Relaxed surfaces of Ti2BN (Cmcm)

Miller indices refer to the conventional cell with roughly a = 3.1 Å, b = 51.2 Å, c = 3.0 Å. A slab's termination, or an adsorbate's site, needn't be the most stable one. Unless it was free, the lattice is the bulk crystal's, which may come from another functional.

A (010) slab (6 B, 6 N and 12 Ti atoms), relaxed in r2SCAN:
24
Lattice="3.0118 0 0 0 3.1311 0 0 0 38.1877" pbc="T T F"
N 0.753 0 7.335
Ti 2.259 1.566 7.466
N 2.259 1.566 9.38
Ti 0.753 0 9.47
Ti 2.259 1.566 11.424
B 0.753 0 12.165
B 2.259 0 13.145
Ti 0.753 1.566 13.88
Ti 2.259 0 15.884
N 0.753 1.566 15.869
Ti 0.753 1.566 17.867
B 2.259 0 18.601
B 0.753 0 19.587
Ti 2.259 1.566 20.321
Ti 0.753 0 22.303
N 2.259 1.566 22.318
Ti 2.259 1.566 24.307
B 0.753 0 25.043
B 2.259 0 26.023
Ti 0.753 1.566 26.764
Ti 2.259 0 28.718
N 0.753 1.566 28.808
Ti 0.753 1.566 30.722
N 2.259 0 30.853
